Relaxed crystal structures

BaBi6O4(PO4)4 (P-1), relaxed in HSE06:
{"group": "P-1", "cell": {"a": 7.129, "b": 7.726, "c": 9.285, "alpha": 108.09, "beta": 91.88, "gamma": 112.37}, "sites": [["Ba", "1a", 0, 0, 0], ["Bi", "2i", 0.2091, 0.6937, 0.6701], ["Bi", "2i", 0.3273, 0.1158, 0.5158], ["Bi", "2i", 0.4254, 0.7828, 0.0691], ["P", "2i", 0.0464, 0.2736, 0.7577], ["P", "2i", 0.3547, 0.4045, 0.263], ["O", "2i", 0.0433, 0.7743, 0.4101], ["O", "2i", 0.1243, 0.8091, 0.1536], ["O", "2i", 0.1386, 0.2854, 0.2855], ["O", "2i", 0.1628, 0.5033, 0.8345], ["O", "2i", 0.1935, 0.169, 0.7562], ["O", "2i", 0.3345, 0.9008, 0.8982], ["O", "2i", 0.3672, 0.3289, 0.0906], ["O", "2i", 0.4008, 0.628, 0.3161], ["O", "2i", 0.4371, 0.9607, 0.6274], ["O", "2i", 0.4866, 0.6293, 0.6441]]}

BaLa6O4(PO4)4 (P-1), relaxed in HSE06:
{"group": "P-1", "cell": {"a": 7.252, "b": 7.659, "c": 9.132, "alpha": 105.01, "beta": 95.31, "gamma": 111.02}, "sites": [["Ba", "1a", 0, 0, 0], ["La", "2i", 0.1809, 0.7067, 0.6759], ["La", "2i", 0.3286, 0.1284, 0.4794], ["La", "2i", 0.4418, 0.7894, 0.0946], ["P", "2i", 0.0583, 0.2821, 0.7437], ["P", "2i", 0.3615, 0.411, 0.259], ["O", "2i", -0.0032, 0.718, 0.4259], ["O", "2i", 0.1355, 0.8417, 0.2121], ["O", "2i", 0.1605, 0.2763, 0.289], ["O", "2i", 0.1534, 0.4952, 0.8496], ["O", "2i", 0.2019, 0.1744, 0.7402], ["O", "2i", 0.3054, 0.9129, 0.9158], ["O", "2i", 0.3637, 0.3464, 0.0867], ["O", "2i", 0.3842, 0.6255, 0.3113], ["O", "2i", 0.435, 0.9647, 0.6345], ["O", "2i", 0.4694, 0.6118, 0.6424]]}

La6MgO4(PO4)4 (P-1), relaxed in HSE06:
{"group": "P-1", "cell": {"a": 7.062, "b": 7.655, "c": 9.008, "alpha": 110.56, "beta": 91.68, "gamma": 109.52}, "sites": [["Mg", "1a", 0, 0, 0], ["La", "2i", 0.1801, 0.7253, 0.6774], ["La", "2i", 0.3307, 0.1338, 0.4776], ["La", "2i", 0.4405, 0.7777, 0.0763], ["P", "2i", 0.0639, 0.3032, 0.7393], ["P", "2i", 0.3315, 0.3983, 0.2503], ["O", "2i", -0.0391, 0.711, 0.4396], ["O", "2i", 0.1396, 0.8217, 0.2302], ["O", "2i", 0.1283, 0.2192, 0.2208], ["O", "2i", 0.1377, 0.5245, 0.8489], ["O", "2i", 0.2207, 0.2076, 0.7471], ["O", "2i", 0.2777, 0.9571, 0.942], ["O", "2i", 0.3696, 0.4322, 0.0956], ["O", "2i", 0.3241, 0.5854, 0.3829], ["O", "2i", 0.4354, 0.9863, 0.6441], ["O", "2i", 0.5011, 0.6631, 0.6941]]}

PbLa6O4(PO4)4 (P-1), relaxed in HSE06:
{"group": "P-1", "cell": {"a": 7.185, "b": 7.618, "c": 9.104, "alpha": 105.41, "beta": 95.44, "gamma": 110.76}, "sites": [["Pb", "1a", 0, 0, 0], ["La", "2i", 0.1793, 0.7124, 0.6782], ["La", "2i", 0.3285, 0.1311, 0.4784], ["La", "2i", 0.4374, 0.7838, 0.0936], ["P", "2i", 0.0641, 0.2839, 0.7448], ["P", "2i", 0.3586, 0.4122, 0.2571], ["O", "2i", -0.0033, 0.724, 0.4273], ["O", "2i", 0.1264, 0.8431, 0.2087], ["O", "2i", 0.1586, 0.2671, 0.2825], ["O", "2i", 0.1533, 0.4999, 0.8491], ["O", "2i", 0.217, 0.1846, 0.7413], ["O", "2i", 0.2996, 0.921, 0.9209], ["O", "2i", 0.3629, 0.3574, 0.0842], ["O", "2i", 0.3711, 0.6246, 0.316], ["O", "2i", 0.4381, 0.9664, 0.6373], ["O", "2i", 0.4673, 0.6076, 0.6452]]}

PbNd6O4(PO4)4 (P-1), relaxed in HSE06:
{"group": "P-1", "cell": {"a": 7.155, "b": 7.645, "c": 8.903, "alpha": 104.59, "beta": 96.19, "gamma": 111.14}, "sites": [["Pb", "1a", 0, 0, 0], ["Nd", "2i", 0.1731, 0.7058, 0.6812], ["Nd", "2i", 0.3401, 0.1339, 0.4752], ["Nd", "2i", 0.4457, 0.7957, 0.0973], ["P", "2i", 0.0596, 0.295, 0.7415], ["P", "2i", 0.3629, 0.4054, 0.253], ["O", "2i", -0.0025, 0.6745, 0.4215], ["O", "2i", 0.1366, 0.8394, 0.2199], ["O", "2i", 0.1608, 0.2691, 0.2865], ["O", "2i", 0.1624, 0.5023, 0.8619], ["O", "2i", 0.1991, 0.1817, 0.7195], ["O", "2i", 0.2958, 0.9206, 0.9263], ["O", "2i", 0.3605, 0.3356, 0.0768], ["O", "2i", 0.3843, 0.6192, 0.3036], ["O", "2i", 0.4274, 0.9645, 0.6361], ["O", "2i", 0.4634, 0.6149, 0.6435]]}

PbLa6O4(PO4)4 (P-1), relaxed in r2SCAN:
{"group": "P-1", "cell": {"a": 7.163, "b": 7.574, "c": 9.123, "alpha": 105.93, "beta": 95.09, "gamma": 110.68}, "sites": [["Pb", "1a", 0, 0, 0], ["La", "2i", 0.1799, 0.7131, 0.6759], ["La", "2i", 0.3254, 0.1322, 0.4796], ["La", "2i", 0.4331, 0.7792, 0.092], ["P", "2i", 0.064, 0.281, 0.7466], ["P", "2i", 0.3574, 0.4177, 0.2593], ["O", "2i", -0.0021, 0.7379, 0.4283], ["O", "2i", 0.1261, 0.8453, 0.205], ["O", "2i", 0.1595, 0.2651, 0.2829], ["O", "2i", 0.149, 0.5007, 0.8477], ["O", "2i", 0.2217, 0.1857, 0.747], ["O", "2i", 0.3004, 0.922, 0.9203], ["O", "2i", 0.3629, 0.3689, 0.086], ["O", "2i", 0.3611, 0.6289, 0.3223], ["O", "2i", 0.441, 0.966, 0.6383], ["O", "2i", 0.4632, 0.5968, 0.6448]]}

Bi6MgO4(PO4)4 (P-1), relaxed in HSE06:
{"group": "P-1", "cell": {"a": 6.869, "b": 7.619, "c": 9.571, "alpha": 107.7, "beta": 91.95, "gamma": 114.77}, "sites": [["Mg", "1a", 0, 0, 0], ["Bi", "2i", 0.1973, 0.6787, 0.6804], ["Bi", "2i", 0.3472, 0.1362, 0.5273], ["Bi", "2i", 0.4205, 0.7812, 0.0654], ["P", "2i", 0.063, 0.2499, 0.7831], ["P", "2i", 0.3139, 0.3663, 0.2399], ["O", "2i", 0.06, 0.8205, 0.3766], ["O", "2i", 0.086, 0.8373, 0.1131], ["O", "2i", 0.0783, 0.2226, 0.2466], ["O", "2i", 0.1648, 0.4897, 0.8445], ["O", "2i", 0.2435, 0.1806, 0.7722], ["O", "2i", 0.3488, 0.8925, 0.8901], ["O", "2i", 0.3263, 0.2717, 0.0739], ["O", "2i", 0.3446, 0.5879, 0.2861], ["O", "2i", 0.4226, 0.9385, 0.6117], ["O", "2i", 0.5147, 0.6415, 0.6577]]}

Bi6CdO4(PO4)4 (P-1), relaxed in r2SCAN:
{"group": "P-1", "cell": {"a": 6.895, "b": 7.55, "c": 9.241, "alpha": 106.66, "beta": 94.27, "gamma": 112.27}, "sites": [["Cd", "1a", 0, 0, 0], ["Bi", "2i", 0.1871, 0.6987, 0.6762], ["Bi", "2i", 0.3398, 0.1351, 0.5113], ["Bi", "2i", 0.4313, 0.7863, 0.0814], ["P", "2i", 0.0553, 0.2654, 0.7649], ["P", "2i", 0.3397, 0.389, 0.2497], ["O", "2i", 0.0576, 0.8008, 0.4054], ["O", "2i", 0.1008, 0.8312, 0.1397], ["O", "2i", 0.1206, 0.2383, 0.2636], ["O", "2i", 0.1485, 0.5002, 0.8347], ["O", "2i", 0.2335, 0.1883, 0.7602], ["O", "2i", 0.3205, 0.9089, 0.901], ["O", "2i", 0.3495, 0.3188, 0.0778], ["O", "2i", 0.354, 0.6068, 0.307], ["O", "2i", 0.4471, 0.97, 0.6339], ["O", "2i", 0.4776, 0.62, 0.6494]]}

PbBi6O4(PO4)4 (P-1), relaxed in r2SCAN:
{"group": "P-1", "cell": {"a": 6.999, "b": 7.636, "c": 9.218, "alpha": 107.3, "beta": 93.14, "gamma": 111.99}, "sites": [["Pb", "1a", 0, 0, 0], ["Bi", "2i", 0.1952, 0.6944, 0.6726], ["Bi", "2i", 0.3307, 0.124, 0.5088], ["Bi", "2i", 0.4379, 0.7904, 0.0851], ["P", "2i", 0.0473, 0.2691, 0.7566], ["P", "2i", 0.3478, 0.4016, 0.259], ["O", "2i", 0.0459, 0.7875, 0.4158], ["O", "2i", 0.1258, 0.827, 0.1593], ["O", "2i", 0.1319, 0.2673, 0.2812], ["O", "2i", 0.1484, 0.5002, 0.8327], ["O", "2i", 0.2113, 0.178, 0.7589], ["O", "2i", 0.3265, 0.9043, 0.9], ["O", "2i", 0.3564, 0.332, 0.0857], ["O", "2i", 0.3778, 0.6232, 0.3163], ["O", "2i", 0.4437, 0.9697, 0.6339], ["O", "2i", 0.4805, 0.6218, 0.6455]]}

PbBi6O4(PO4)4 (P-1), relaxed in HSE06:
{"group": "P-1", "cell": {"a": 7.03, "b": 7.676, "c": 9.262, "alpha": 107.47, "beta": 92.81, "gamma": 112.15}, "sites": [["Pb", "1a", 0, 0, 0], ["Bi", "2i", 0.2008, 0.6932, 0.6742], ["Bi", "2i", 0.3313, 0.1219, 0.5136], ["Bi", "2i", 0.4365, 0.7922, 0.082], ["P", "2i", 0.0471, 0.2683, 0.7578], ["P", "2i", 0.3485, 0.3983, 0.2573], ["O", "2i", 0.0497, 0.7884, 0.4119], ["O", "2i", 0.1214, 0.8198, 0.153], ["O", "2i", 0.1309, 0.2712, 0.2789], ["O", "2i", 0.1547, 0.4988, 0.8307], ["O", "2i", 0.2063, 0.1736, 0.7577], ["O", "2i", 0.3306, 0.9019, 0.8987], ["O", "2i", 0.3585, 0.3225, 0.0853], ["O", "2i", 0.3862, 0.6204, 0.3105], ["O", "2i", 0.4428, 0.9676, 0.632], ["O", "2i", 0.4851, 0.628, 0.6466]]}

CaSb6O4(PO4)4 (P-1), relaxed in r2SCAN:
{"group": "P-1", "cell": {"a": 7.025, "b": 7.596, "c": 9.444, "alpha": 110.36, "beta": 91.81, "gamma": 112.53}, "sites": [["Ca", "1a", 0, 0, 0], ["Sb", "2i", 0.2328, 0.7089, 0.6632], ["Sb", "2i", 0.3308, 0.1223, 0.5353], ["Sb", "2i", 0.3899, 0.7556, 0.0302], ["P", "2i", 0.0481, 0.2584, 0.7713], ["P", "2i", 0.3481, 0.3852, 0.2529], ["O", "2i", 0.083, 0.7959, 0.3822], ["O", "2i", 0.0769, 0.7956, 0.108], ["O", "2i", 0.1261, 0.2525, 0.2582], ["O", "2i", 0.1829, 0.4985, 0.8341], ["O", "2i", 0.1963, 0.1467, 0.7445], ["O", "2i", 0.3386, 0.8908, 0.8887], ["O", "2i", 0.3674, 0.2961, 0.0798], ["O", "2i", 0.3938, 0.6143, 0.3074], ["O", "2i", 0.4284, 0.9482, 0.6112], ["O", "2i", 0.4856, 0.6371, 0.65]]}

PbPr6O4(PO4)4 (P-1), relaxed in HSE06:
{"group": "P-1", "cell": {"a": 7.173, "b": 7.633, "c": 8.995, "alpha": 104.91, "beta": 96, "gamma": 110.82}, "sites": [["Pb", "1a", 0, 0, 0], ["Pr", "2i", 0.1746, 0.7071, 0.6802], ["Pr", "2i", 0.3362, 0.135, 0.4764], ["Pr", "2i", 0.4436, 0.7907, 0.0965], ["P", "2i", 0.0629, 0.2925, 0.7427], ["P", "2i", 0.3606, 0.4085, 0.2541], ["O", "2i", -0.0088, 0.6875, 0.4234], ["O", "2i", 0.1322, 0.8407, 0.219], ["O", "2i", 0.1597, 0.268, 0.2836], ["O", "2i", 0.1587, 0.5022, 0.8587], ["O", "2i", 0.208, 0.1843, 0.7287], ["O", "2i", 0.2959, 0.9221, 0.9262], ["O", "2i", 0.3622, 0.3464, 0.0797], ["O", "2i", 0.3771, 0.6213, 0.309], ["O", "2i", 0.4304, 0.9647, 0.6365], ["O", "2i", 0.4656, 0.6116, 0.6445]]}
